Relaxed structures from a DFT study of a Si dangling bond (backed by three O) near the interface of SiO2 on Si(111)

They can include metastable forms and reference structures, such as a clean host or a free molecule. Learned potentials proposed many of the starting structures, and made any amorphous part.

A periodic cell (H5O85Si182, net moment 1 μB), relaxed in r2SCAN:
272
Lattice="11.5491 0 0 0 13.3358 0 -0.2515 0.7446 30.4363" pbc="T T T"
Si 7.609 0.202 0.638
Si 9.538 3.627 0.553
Si 11.434 0.289 0.689
Si 1.952 3.454 0.731
Si 0.027 6.902 0.727
Si 3.749 6.936 0.731
Si 1.849 10.278 0.708
Si 5.604 10.338 0.68
Si 9.585 10.264 0.659
Si 3.777 0.392 0.77
Si 5.669 3.601 0.805
Si 7.611 6.855 0.836
Si 7.587 9.17 1.336
Si 7.641 2.464 1.381
Si 11.454 2.513 1.435
Si 1.845 12.523 1.424
Si 1.892 5.72 1.48
Si 9.605 5.809 1.476
Si 11.488 9.14 1.477
Si 3.75 9.157 1.51
Si 5.67 12.526 1.496
Si 9.538 12.474 1.469
Si 5.655 5.818 1.571
Si 3.816 2.502 1.742
Si 7.615 9.16 3.742
Si 7.643 2.473 3.775
Si 11.469 2.497 3.813
Si 1.87 5.775 3.844
Si 9.583 5.805 3.832
Si 11.475 9.143 3.83
Si 1.845 12.5 3.801
Si 9.545 12.481 3.824
Si 5.682 5.822 3.904
Si 3.772 9.154 3.856
Si 5.688 12.5 3.851
Si 3.789 2.489 4.033
Si 9.551 1.37 4.604
Si 7.638 4.698 4.593
Si 11.485 4.697 4.644
Si 1.847 8.017 4.606
Si 9.531 8.044 4.587
Si 5.709 8.06 4.623
Si 3.757 11.385 4.627
Si 7.617 11.364 4.596
Si 11.474 11.374 4.602
Si 1.822 1.364 4.653
Si 5.74 1.368 4.668
Si 3.775 4.72 4.722
Si 1.833 1.36 7.012
Si 5.728 1.363 7.013
Si 9.552 1.369 6.969
Si 3.78 4.713 7.049
Si 7.639 4.706 6.956
Si 11.485 4.703 6.993
Si 1.854 8.028 6.962
Si 9.544 8.041 6.962
Si 5.712 8.053 6.982
Si 3.769 11.378 6.989
Si 7.629 11.362 6.962
Si 11.473 11.372 6.963
Si 7.641 0.24 7.772
Si 11.455 0.245 7.786
Si 3.778 0.264 7.786
Si 1.847 3.588 7.79
Si 5.725 3.595 7.766
Si 9.551 3.593 7.753
Si 3.781 6.943 7.776
Si 7.625 6.927 7.768
Si 11.475 6.933 7.757
Si 1.837 10.249 7.75
Si 5.701 10.272 7.771
Si 9.552 10.26 7.764
Si 1.853 3.591 10.137
Si 5.734 3.594 10.112
Si 9.555 3.598 10.104
Si -0.059 6.933 10.119
Si 3.784 6.932 10.124
Si 7.627 6.931 10.137
Si 1.834 10.242 10.107
Si 5.707 10.268 10.13
Si 9.558 10.264 10.133
Si 7.635 13.576 10.125
Si 11.454 13.579 10.146
Si 3.781 0.263 10.154
Si -0.087 2.479 10.894
Si 3.802 2.512 10.896
Si 7.649 2.463 10.893
Si 1.865 5.815 10.917
Si 5.695 5.805 10.917
Si 9.566 5.825 10.888
Si -0.085 9.139 10.949
Si 3.769 9.155 10.885
Si 7.635 9.161 10.922
Si 1.84 12.458 10.889
Si 5.71 12.481 10.94
Si 9.529 12.474 10.968
Si -0.079 2.482 13.238
Si 3.82 2.538 13.244
Si 7.667 2.458 13.242
Si 9.586 5.828 13.236
Si 3.766 9.152 13.226
Si 1.834 12.441 13.236
Si 1.881 5.813 13.281
Si 5.691 5.794 13.278
Si -0.095 9.129 13.328
Si 7.642 9.165 13.287
Si 5.71 12.482 13.308
Si 9.506 12.482 13.344
Si 1.888 1.367 13.854
Si 7.667 4.692 13.943
Si 5.719 1.399 14.029
Si -0.052 4.699 14.032
Si 5.697 8.042 13.96
Si 3.769 11.356 14.036
Si 9.575 1.383 14.127
Si 1.869 8.032 14.062
Si 9.514 8.009 14.137
Si -0.116 11.368 14.078
Si 3.771 4.724 14.193
Si 7.592 11.351 14.203
Si 1.93 1.343 16.139
Si 7.697 4.657 16.258
Si 5.693 8.04 16.277
Si 5.717 1.409 16.372
Si -0.018 4.711 16.381
Si 1.884 8.035 16.418
Si 3.741 11.342 16.384
Si 11.377 11.36 16.437
Si 9.606 1.405 16.521
Si 9.479 7.942 16.534
Si 3.774 4.73 16.642
Si 7.551 11.329 16.63
Si 3.8 13.582 17.044
Si 1.768 10.273 17.111
Si 0.068 13.619 17.08
Si 1.813 3.45 17.164
Si 5.804 3.638 17.166
Si 7.45 6.788 17.167
Si -0.038 6.926 17.182
Si 7.608 13.645 17.187
Si 9.618 3.676 17.251
Si 3.853 7.047 17.321
Si 5.556 10.153 17.292
Si 9.495 10.157 17.32
H 3.756 13.617 18.524
O 1.517 2.998 18.743
O 6.917 6.468 18.722
O 1.652 10.31 18.744
O 0.539 13.788 18.663
O 7.421 0.543 18.812
O 6.152 3.868 18.773
O 9.734 3.907 18.892
O 4.134 7.437 18.927
O 5.239 9.848 18.906
O 9.567 9.929 18.968
Si 0.162 6.826 19.513
Si 1.191 1.635 19.562
Si 6.565 5.17 19.659
H 1.2 5.842 19.897
Si 4.534 8.722 19.871
O 10.244 6.284 20.049
O 0.594 8.29 20.127
O 7.982 11.667 20.06
Si 9.524 4.826 20.223
Si 1.611 9.563 20.168
Si 8.029 13.273 20.165
O 2.536 1.096 20.276
Si 8.906 10.379 20.375
O 9.54 13.79 20.361
O 7.929 4.902 20.482
O 3.137 9.185 20.544
O 0.123 1.917 20.735
O 5.305 5.375 20.668
O 5.531 8.486 21.148
O 7.987 9.242 21.057
O 1.113 10.651 21.244
O 10.044 10.743 21.439
O 7.197 13.759 21.425
Si 10.637 0.902 21.453
O 4.771 1.395 21.543
O 10.152 4.171 21.54
Si 3.173 1.468 21.704
Si -0.123 11.301 22.034
O -0.142 12.914 21.957
O 2.723 2.965 22.143
Si 6.71 9.17 22.052
Si 5.184 5.52 22.276
Si 6.03 0.879 22.4
O 1.372 6.812 22.601
O 6.307 10.647 22.586
O 10.01 1.788 22.664
O 6.631 6.112 22.669
O 3.93 6.449 22.747
Si 10.437 3.35 22.887
O 2.654 13.775 22.853
H 0.589 7.217 22.98
O 5.115 4.114 23.073
O 0.43 3.423 23.27
O 5.561 12.997 23.325
O 6.617 2.022 23.363
Si 1.997 3.388 23.537
O 7.091 8.424 23.46
Si 2.551 6.344 23.614
O -0.011 10.844 23.567
Si 6.039 11.574 23.881
Si 7.014 6.904 24.009
Si 5.995 3.28 24.137
O 9.696 4.03 24.136
O 2.459 4.81 24.085
Si 2.275 0.704 24.415
O 8.415 6.344 24.627
O 2.36 2.293 24.67
O 0.751 13.6 24.682
O 7.218 4.074 24.799
O 4.826 11.039 24.798
O 7.342 11.752 24.842
O 2.301 10.87 24.936
O 5.783 6.62 25.049
O 2.387 7.158 25.014
Si 0.718 10.58 24.971
Si 8.637 4.78 25.065
O 0.576 9.017 25.3
O 5.031 2.838 25.355
O 3.308 13.237 25.364
Si 3.548 11.65 25.579
Si 11.095 13.057 25.632
Si 1.478 7.94 26.096
O 0.029 11.549 26.071
Si 7.547 11.983 26.435
O 9.076 4.674 26.617
Si 5.728 6.265 26.635
O 7.529 13.552 26.82
Si 5.085 3.245 26.92
O 8.947 11.299 26.883
O 10.93 13.973 26.948
O 5.794 4.701 27.027
O 0.355 7.125 26.962
O 7.04 7.025 27.151
O 2.479 8.605 27.186
O 6.371 11.265 27.25
O 3.762 11.425 27.17
O 4.36 6.795 27.279
O 3.623 3.313 27.577
O 5.908 2.119 27.724
O 8.474 2.428 27.806
O 10.926 3.168 27.79
O 10.637 9.372 27.788
Si 7.303 1.351 27.949
O 1.553 1.77 27.912
Si 9.411 3.726 27.888
Si -0.047 1.672 28.036
Si 3.766 8.088 28.023
O 4.911 9.221 28.032
Si 5.028 10.83 27.994
O 9.472 7.051 28.086
Si 10.913 7.784 28.071
Si 9.316 10.274 28.079
O 8.073 9.24 28.242
Si 7.973 7.627 28.286
Si 2.681 2.631 28.685
O 9.219 4.449 29.329
O 7.321 0.719 29.435
O 9.474 11.113 29.448
O 11.068 1.098 29.482
O 0.018 7.61 29.53
O 3.37 7.692 29.526
O 5.076 11.361 29.51
O 3.51 1.573 29.605
O 1.978 3.81 29.571
O 7.276 7.218 29.669
H 1.615 10.977 29.651
H 5.251 4.365 29.76

A periodic cell (H5O85Si182, charge -1), relaxed in r2SCAN:
272
Lattice="11.5491 0 0 0 13.3358 0 -0.2515 0.7446 30.4363" pbc="T T T"
Si 9.545 3.621 0.546
Si 7.611 0.202 0.64
Si 11.442 0.289 0.675
Si 1.953 3.457 0.74
Si 0.026 6.898 0.729
Si 3.748 6.935 0.733
Si 1.852 10.279 0.707
Si 5.61 10.34 0.676
Si 9.59 10.268 0.664
Si 3.78 0.395 0.774
Si 5.669 3.6 0.813
Si 7.612 6.847 0.838
Si 7.591 9.166 1.331
Si 7.645 2.465 1.382
Si 11.457 2.509 1.437
Si 1.848 12.524 1.423
Si 1.892 5.721 1.489
Si 9.606 5.803 1.477
Si 11.491 9.138 1.478
Si 3.754 9.158 1.506
Si 5.672 12.527 1.5
Si 9.545 12.48 1.469
Si 5.653 5.818 1.576
Si 3.816 2.503 1.752
Si 7.617 9.159 3.737
Si 7.645 2.473 3.776
Si 11.471 2.496 3.814
Si 9.585 5.802 3.833
Si 11.478 9.142 3.83
Si 1.848 12.499 3.8
Si 9.548 12.483 3.823
Si 1.871 5.776 3.851
Si 5.683 5.822 3.908
Si 3.774 9.155 3.854
Si 5.69 12.5 3.853
Si 3.791 2.489 4.04
Si 9.554 1.371 4.606
Si 7.64 4.697 4.595
Si 11.487 4.696 4.647
Si 1.851 8.018 4.607
Si 9.533 8.042 4.586
Si 5.712 8.061 4.623
Si 3.76 11.384 4.627
Si 7.62 11.363 4.594
Si 11.477 11.373 4.601
Si 1.823 1.362 4.654
Si 5.744 1.368 4.67
Si 3.777 4.72 4.727
Si 1.834 1.357 7.012
Si 5.73 1.362 7.014
Si 9.554 1.369 6.969
Si 7.642 4.705 6.957
Si 11.486 4.702 6.995
Si 1.857 8.027 6.963
Si 9.546 8.04 6.96
Si 5.715 8.053 6.981
Si 3.771 11.377 6.989
Si 7.632 11.361 6.959
Si 11.475 11.371 6.962
Si 3.782 4.712 7.053
Si 1.84 10.248 7.75
Si 7.645 0.238 7.77
Si 11.457 0.243 7.785
Si 3.781 0.262 7.784
Si 1.849 3.585 7.788
Si 5.728 3.594 7.766
Si 9.554 3.592 7.754
Si 3.785 6.943 7.776
Si 7.628 6.926 7.767
Si 11.478 6.932 7.756
Si 5.705 10.271 7.769
Si 9.555 10.259 7.762
Si 1.857 3.587 10.135
Si 5.739 3.592 10.111
Si 9.559 3.596 10.104
Si -0.055 6.931 10.117
Si 3.789 6.929 10.122
Si 7.631 6.929 10.136
Si 1.838 10.239 10.105
Si 5.712 10.267 10.128
Si 9.562 10.262 10.131
Si 7.64 13.574 10.122
Si 11.457 13.576 10.145
Si 3.784 0.261 10.152
Si -0.083 2.476 10.892
Si 3.807 2.509 10.892
Si 7.654 2.459 10.891
Si 1.87 5.81 10.911
Si 5.7 5.803 10.914
Si 9.571 5.822 10.886
Si -0.082 9.137 10.945
Si 3.775 9.152 10.88
Si 7.64 9.159 10.919
Si 1.844 12.455 10.885
Si 5.715 12.48 10.934
Si 9.533 12.471 10.965
Si -0.074 2.478 13.236
Si 3.825 2.535 13.239
Si 7.672 2.455 13.24
Si 9.59 5.825 13.235
Si 3.772 9.148 13.22
Si 1.837 12.437 13.232
Si 1.885 5.807 13.273
Si 5.697 5.79 13.275
Si -0.092 9.126 13.324
Si 7.647 9.162 13.284
Si 5.716 12.481 13.301
Si 9.51 12.479 13.342
Si 1.894 1.363 13.848
Si 7.672 4.689 13.941
Si 5.724 1.396 14.026
Si -0.047 4.695 14.029
Si 1.874 8.026 14.048
Si 5.703 8.038 13.956
Si 3.777 11.353 14.024
Si 9.58 1.379 14.127
Si 9.519 8.005 14.136
Si -0.113 11.364 14.075
Si 3.777 4.721 14.188
Si 7.596 11.348 14.199
Si 1.935 1.339 16.132
Si 7.702 4.653 16.256
Si 5.699 8.036 16.274
Si 5.72 1.407 16.369
Si -0.013 4.708 16.378
Si 1.89 8.027 16.4
Si 3.749 11.34 16.37
Si 11.38 11.355 16.434
Si 9.612 1.401 16.523
Si 9.483 7.939 16.533
Si 3.778 4.726 16.637
Si 7.553 11.327 16.626
Si 3.804 13.578 17.039
Si 1.778 10.265 17.084
Si 0.076 13.614 17.078
Si 1.818 3.444 17.161
Si 5.807 3.635 17.164
Si 9.623 3.674 17.25
Si 7.453 6.784 17.168
Si -0.03 6.924 17.176
Si 7.611 13.642 17.186
Si 3.855 7.044 17.315
Si 5.558 10.149 17.288
Si 9.495 10.155 17.32
H 3.755 13.611 18.519
O 1.525 2.99 18.737
O 6.912 6.465 18.721
O 1.685 10.289 18.715
O 0.557 13.781 18.656
O 7.414 0.541 18.808
O 6.151 3.868 18.772
O 9.736 3.913 18.889
O 4.128 7.436 18.921
O 5.235 9.844 18.901
O 9.553 9.932 18.966
Si 0.16 6.835 19.509
Si 1.197 1.63 19.564
Si 6.562 5.168 19.662
H 1.187 5.844 19.905
Si 4.531 8.719 19.87
O 10.232 6.301 20.025
O 0.594 8.298 20.116
O 7.966 11.669 20.062
Si 9.526 4.837 20.218
Si 1.615 9.571 20.152
Si 8.023 13.277 20.166
O 2.539 1.097 20.283
O 9.537 13.783 20.346
Si 8.899 10.387 20.378
O 7.931 4.902 20.478
O 3.136 9.184 20.545
O 0.113 1.919 20.717
O 5.305 5.37 20.673
O 5.533 8.474 21.139
O 7.982 9.248 21.059
O 1.106 10.687 21.184
Si 10.628 0.904 21.445
O 10.045 10.754 21.428
O 7.192 13.778 21.419
O 4.767 1.399 21.547
O 10.17 4.203 21.534
Si 3.167 1.465 21.721
O -0.142 12.922 21.943
Si -0.117 11.309 22.024
O 2.719 2.968 22.146
Si 6.703 9.166 22.053
Si 5.179 5.514 22.284
Si 6.023 0.875 22.406
O 9.981 1.813 22.623
O 1.365 6.833 22.61
O 6.275 10.631 22.588
O 6.628 6.104 22.675
O 3.926 6.444 22.752
Si 10.433 3.358 22.876
O 2.649 13.778 22.863
H 0.634 7.326 22.989
O 5.112 4.108 23.079
O 0.424 3.413 23.261
O 5.554 12.983 23.311
O 6.602 2.011 23.381
Si 1.989 3.381 23.544
O 7.092 8.416 23.456
O 0.035 10.791 23.521
Si 2.542 6.349 23.62
Si 6.014 11.562 23.886
Si 7.013 6.9 24.013
Si 5.989 3.276 24.149
O 9.691 4.043 24.12
O 2.439 4.814 24.08
Si 2.23 0.692 24.431
O 8.411 6.342 24.638
O 2.351 2.291 24.674
O 0.728 13.58 24.677
O 7.217 4.072 24.8
O 4.795 11.038 24.799
O 7.319 11.729 24.839
O 2.384 7.167 25.018
Si 0.682 10.609 24.984
O 2.277 10.87 24.972
Si 8.637 4.774 25.067
O 5.782 6.622 25.053
O 0.562 9.029 25.308
O 5.026 2.856 25.373
O 3.306 13.248 25.363
Si 10.896 13.082 25.513
Si 3.523 11.662 25.589
O -0.054 11.567 26.026
Si 1.468 7.958 26.094
Si 7.549 11.976 26.425
O 9.082 4.66 26.617
Si 5.73 6.277 26.642
O 7.492 13.54 26.829
Si 5.091 3.261 26.937
O 8.923 11.271 26.9
O 10.963 13.936 26.942
O 5.808 4.716 27.04
O 0.356 7.126 26.964
O 7.036 7.054 27.153
O 2.471 8.607 27.194
O 6.369 11.246 27.24
O 3.76 11.437 27.182
O 4.361 6.804 27.282
O 3.634 3.342 27.601
O 5.912 2.134 27.74
O 8.475 2.416 27.809
O 10.938 3.148 27.783
O 10.637 9.366 27.811
O 1.569 1.78 27.92
Si 9.428 3.703 27.881
Si 7.3 1.346 27.95
Si -0.036 1.636 28.002
Si 3.757 8.092 28.027
Si 5.027 10.838 27.992
O 9.471 7.043 28.087
Si 10.912 7.778 28.074
O 4.897 9.228 28.056
Si 9.319 10.274 28.096
Si 7.976 7.624 28.301
O 8.082 9.234 28.305
Si 2.682 2.643 28.691
O 9.233 4.434 29.324
O 7.317 0.719 29.441
O 11.087 1.102 29.479
O 0.017 7.592 29.535
O 3.361 7.681 29.53
O 9.489 11.124 29.459
O 5.088 11.374 29.51
O 3.519 1.592 29.617
O 1.985 3.824 29.584
O 7.277 7.186 29.676
H 1.614 10.977 29.652
H 5.247 4.368 29.769

A periodic cell (H5O85Si182, charge +1), relaxed in HSE06:
272
Lattice="11.5491 0 0 0 13.3358 0 -0.2515 0.7446 30.4363" pbc="T T T"
Si 9.527 3.629 0.574
Si 7.598 0.21 0.66
Si 1.947 3.446 0.741
Si 0.022 6.905 0.736
Si 3.75 6.939 0.739
Si 1.837 10.283 0.739
Si 5.594 10.333 0.695
Si 9.572 10.254 0.674
Si 11.42 0.293 0.757
Si 3.766 0.385 0.794
Si 5.668 3.604 0.825
Si 7.611 6.866 0.857
Si 7.635 2.467 1.41
Si 7.577 9.174 1.368
Si 11.446 2.524 1.465
Si 1.89 5.718 1.476
Si 9.602 5.812 1.49
Si 11.478 9.139 1.498
Si 3.74 9.157 1.528
Si 1.837 12.523 1.461
Si 5.661 12.522 1.509
Si 9.52 12.465 1.487
Si 5.654 5.822 1.582
Si 3.813 2.501 1.749
Si 7.637 2.476 3.797
Si 11.461 2.502 3.839
Si 1.865 5.776 3.844
Si 9.578 5.806 3.845
Si 11.466 9.144 3.848
Si 7.607 9.163 3.766
Si 1.837 12.502 3.832
Si 9.535 12.479 3.842
Si 5.676 5.825 3.913
Si 3.765 9.156 3.872
Si 5.68 12.5 3.864
Si 3.781 2.49 4.041
Si 9.544 1.37 4.618
Si 7.632 4.702 4.603
Si 1.84 8.016 4.612
Si 9.524 8.044 4.601
Si 5.701 8.06 4.636
Si 3.752 11.385 4.641
Si 7.607 11.366 4.614
Si 11.465 11.374 4.618
Si 1.816 1.369 4.668
Si 5.732 1.369 4.676
Si 3.769 4.722 4.724
Si 11.482 4.705 4.655
Si 1.826 1.364 7.023
Si 5.719 1.364 7.019
Si 9.545 1.37 6.979
Si 7.633 4.709 6.962
Si 11.479 4.707 7.002
Si 1.847 8.028 6.967
Si 9.536 8.042 6.972
Si 5.705 8.055 6.992
Si 3.762 11.38 7
Si 7.621 11.364 6.974
Si 11.464 11.373 6.974
Si 3.773 4.715 7.051
Si 7.633 0.243 7.776
Si 11.448 0.247 7.791
Si 3.771 0.266 7.79
Si 1.842 3.592 7.794
Si 5.717 3.597 7.765
Si 9.545 3.596 7.754
Si 3.774 6.944 7.778
Si 7.617 6.929 7.773
Si 11.469 6.936 7.762
Si 1.83 10.249 7.752
Si 5.693 10.273 7.778
Si 9.544 10.261 7.769
Si 1.848 3.596 10.139
Si 5.727 3.597 10.108
Si 9.548 3.602 10.102
Si -0.065 6.936 10.121
Si 3.777 6.933 10.124
Si 7.62 6.932 10.138
Si 1.826 10.243 10.107
Si 5.699 10.27 10.134
Si 9.551 10.265 10.135
Si 7.627 13.578 10.126
Si 11.447 13.582 10.147
Si 3.773 0.266 10.155
Si 3.796 2.515 10.891
Si 7.641 2.466 10.884
Si 11.456 2.483 10.886
Si 1.858 5.819 10.916
Si 5.688 5.807 10.912
Si 9.559 5.827 10.885
Si 11.457 9.141 10.947
Si 3.76 9.156 10.882
Si 7.628 9.162 10.918
Si 1.833 12.459 10.884
Si 5.701 12.484 10.937
Si 9.522 12.476 10.961
Si -0.084 2.486 13.226
Si 3.814 2.541 13.237
Si 7.658 2.462 13.229
Si 9.579 5.832 13.231
Si 3.757 9.153 13.221
Si 1.827 12.443 13.229
Si 1.874 5.818 13.278
Si 5.684 5.795 13.271
Si -0.102 9.131 13.323
Si 7.635 9.165 13.278
Si 5.701 12.485 13.303
Si 9.5 12.484 13.333
Si 1.882 1.37 13.839
Si 7.66 4.694 13.93
Si 5.69 8.043 13.947
Si 5.714 1.402 14.019
Si -0.058 4.702 14.02
Si 3.76 11.356 14.027
Si 9.568 1.387 14.104
Si 1.862 8.037 14.059
Si 9.507 8.012 14.129
Si 11.427 11.37 14.064
Si 3.764 4.727 14.183
Si 7.585 11.352 14.183
Si 1.927 1.347 16.122
Si 7.69 4.659 16.244
Si 5.687 8.043 16.263
Si 5.714 1.413 16.361
Si -0.024 4.713 16.367
Si 1.876 8.043 16.415
Si 3.73 11.343 16.374
Si 11.371 11.364 16.42
Si 9.6 1.411 16.49
Si 9.47 7.947 16.524
Si 3.769 4.736 16.627
Si 7.544 11.33 16.602
Si 0.059 13.625 17.048
Si 3.797 13.584 17.022
Si 1.81 3.454 17.146
Si 1.756 10.28 17.112
Si 5.797 3.643 17.152
Si 9.612 3.678 17.229
Si 7.444 6.79 17.15
Si -0.047 6.927 17.166
Si 7.61 13.642 17.157
Si 3.848 7.054 17.308
Si 5.552 10.157 17.269
Si 9.488 10.166 17.301
H 3.752 13.618 18.501
O 0.515 0.463 18.638
O 1.514 2.998 18.729
O 6.918 6.465 18.707
O 1.623 10.325 18.748
O 7.449 0.525 18.788
O 6.139 3.874 18.762
O 9.73 3.902 18.873
O 4.136 7.449 18.912
O 5.244 9.857 18.886
O 9.563 9.962 18.954
Si 1.182 1.633 19.528
Si 0.171 6.817 19.492
Si 6.568 5.17 19.64
Si 4.538 8.736 19.846
H 1.221 5.843 19.869
O 10.27 6.258 20.057
O 0.605 8.278 20.114
O 7.976 11.666 20.094
Si 8.037 13.271 20.147
O 2.532 1.084 20.239
Si 9.524 4.815 20.203
Si 1.611 9.555 20.156
Si 8.906 10.377 20.364
O 9.552 13.767 20.361
O 7.933 4.904 20.461
O 3.142 9.201 20.521
O 0.139 1.894 20.733
O 5.318 5.372 20.668
O 8.003 9.228 21.043
O 5.532 8.51 21.134
O 1.113 10.614 21.274
Si 10.646 0.886 21.439
O 10.043 10.728 21.445
O 7.208 13.796 21.395
O 4.771 1.387 21.527
O 10.13 4.136 21.526
Si 3.177 1.467 21.648
Si 6.726 9.159 22.033
Si -0.128 11.289 22.021
O -0.14 12.901 21.975
O 2.712 2.951 22.106
Si 5.194 5.513 22.27
Si 6.041 0.883 22.373
O 1.406 6.848 22.585
O 6.357 10.638 22.59
O 10.027 1.758 22.668
O 6.638 6.09 22.678
O 3.949 6.448 22.755
O 2.666 13.769 22.817
Si 10.425 3.331 22.871
H 0.57 7.142 22.946
O 5.107 4.111 23.075
O 0.42 3.395 23.262
O 5.59 12.989 23.294
O 6.605 2.019 23.354
O 7.106 8.407 23.438
Si 1.988 3.395 23.485
Si 2.562 6.346 23.596
O -0.025 10.886 23.589
Si 6.083 11.577 23.861
O 2.438 4.808 24.04
Si 7.025 6.896 24.003
Si 5.991 3.276 24.131
O 9.693 4.003 24.131
Si 2.388 0.733 24.367
O 2.384 2.305 24.628
O 8.425 6.328 24.618
O 0.833 13.614 24.746
O 7.216 4.061 24.797
O 4.858 11.038 24.771
Si 0.768 10.525 24.914
O 2.317 10.914 24.924
O 7.361 11.779 24.851
O 2.386 7.119 25.02
Si 8.636 4.765 25.053
O 5.804 6.634 25.056
O 5.031 2.821 25.349
O 0.617 8.992 25.274
O 3.349 13.24 25.348
Si 3.605 11.646 25.562
Si 0.075 13.044 25.977
Si 1.491 7.901 26.104
O 0.084 11.49 26.103
Si 7.552 11.991 26.449
O 9.071 4.662 26.609
Si 5.725 6.259 26.634
O 7.549 13.554 26.84
Si 5.077 3.231 26.912
O 8.965 11.32 26.886
O 5.757 4.693 27.011
O 0.344 7.132 26.963
O 10.937 13.96 27.015
O 7.043 6.978 27.177
O 2.48 8.589 27.18
O 6.371 11.276 27.25
O 3.78 11.439 27.152
O 4.362 6.798 27.275
O 3.613 3.263 27.572
O 5.918 2.12 27.713
O 8.49 2.416 27.804
O 10.911 3.184 27.784
O 10.626 9.378 27.768
O 1.534 1.751 27.915
Si 9.385 3.74 27.897
Si 7.305 1.356 27.967
Si 3.772 8.086 28.024
O 4.904 9.228 27.993
Si 5.035 10.83 28
Si -0.053 1.738 28.133
O 9.472 7.057 28.09
Si 10.906 7.794 28.078
Si 9.298 10.265 28.076
O 8.057 9.233 28.177
Si 7.97 7.624 28.288
Si 2.685 2.608 28.703
O 9.209 4.439 29.341
O 7.317 0.744 29.452
O 11.057 1.122 29.531
O 0.005 7.639 29.535
O 3.391 7.712 29.529
O 9.449 11.078 29.455
O 5.074 11.339 29.514
O 3.483 1.536 29.614
O 1.957 3.773 29.574
O 7.291 7.262 29.684
H 1.601 10.997 29.682
H 5.262 4.36 29.779
